Relaxed surfaces of ZrBa4O6 (I4/mmm)

Miller indices refer to the conventional cell with roughly a = 4.1 Å, c = 24.6 Å. A slab's termination, or an adsorbate's site, needn't be the most stable one. Unless it was free, the lattice is the bulk crystal's, which may come from another functional.

A (001) slab (4 Ba, 6 O and 1 Zr atoms), relaxed in r2SCAN:
11
Lattice="4.1259 0 0 0 4.1259 0 0 0 25.333" pbc="T T F"
Ba 0 0 7.975
O 2.063 2.063 8.099
O 0 0 10.513
Ba 2.063 2.063 10.653
Zr 0 0 12.666
O 2.063 0 12.666
O 0 2.063 12.666
Ba 2.063 2.063 14.68
O 0 0 14.82
O 2.063 2.063 17.234
Ba 0 0 17.358

A (001) slab with F added as an adsorbate (8 Ba, 1 F, 12 O and 2 Zr atoms, net moment 1 μB), relaxed in r2SCAN with the first 14 atoms held:
23
Lattice="4.1259 4.1259 0 -4.1259 4.1259 0 0 0 25.333" pbc="T T F"
Ba 0 0 6.725
Ba 0 4.126 6.725
O -2.063 2.063 6.849
O 2.063 2.063 6.849
O 0 0 9.263
O 0 4.126 9.263
Ba -2.063 2.063 9.403
Ba 2.063 2.063 9.403
Zr 0 0 11.416
O 0 2.063 11.416
O -2.063 4.126 11.416
Zr 0 4.126 11.416
O 2.063 4.126 11.416
O 0 6.189 11.416
Ba 2.059 6.189 13.344
Ba 2.043 2.063 13.468
O 0.001 4.167 13.559
O 0.001 8.213 13.558
O -1.932 2.065 15.894
O 1.599 2.063 15.955
Ba -4.045 4.145 16.242
Ba 0.082 4.111 16.241
F 0.601 6.19 17.631

A (001) slab with F added as an adsorbate (8 Ba, 1 F, 12 O and 2 Zr atoms, net moment 1 μB), relaxed in r2SCAN with the first 14 atoms held:
23
Lattice="4.1259 4.1259 0 -4.1259 4.1259 0 0 0 25.333" pbc="T T F"
Ba 0 0 6.725
Ba 0 4.126 6.725
O -2.063 2.063 6.849
O 2.063 2.063 6.849
O 0 0 9.263
O 0 4.126 9.263
Ba -2.063 2.063 9.403
Ba 2.063 2.063 9.403
Zr 0 0 11.416
O 0 2.063 11.416
O -2.063 4.126 11.416
Zr 0 4.126 11.416
O 2.063 4.126 11.416
O 0 6.189 11.416
Ba 2.059 2.062 13.348
Ba 2.044 6.194 13.46
O -0.014 0.032 13.555
O 0.027 4.103 13.558
O -2.116 2.524 15.943
O -1.938 6.236 15.877
Ba -4.027 4.123 16.247
Ba -0.083 3.942 16.274
F 0.702 1.995 17.703

A (001) slab (8 Ba, 12 O and 2 Zr atoms), relaxed in r2SCAN with the first 14 atoms held:
22
Lattice="4.1259 4.1259 0 -4.1259 4.1259 0 0 0 25.333" pbc="T T F"
Ba 0 0 6.725
Ba 0 4.126 6.725
O -2.063 2.063 6.849
O 2.063 2.063 6.849
O 0 0 9.263
O 0 4.126 9.263
Ba -2.063 2.063 9.403
Ba 2.063 2.063 9.403
Zr 0 0 11.416
O 0 2.063 11.416
O -2.063 4.126 11.416
Zr 0 4.126 11.416
O 2.063 4.126 11.416
O 0 6.189 11.416
Ba -2.061 2.068 13.432
Ba 2.066 2.067 13.432
O 0.001 0.007 13.563
O -0.001 4.132 13.564
O -2.053 2.426 15.985
O 2.075 2.423 15.982
Ba 0.004 4.012 16.118
Ba 0.004 8.138 16.117
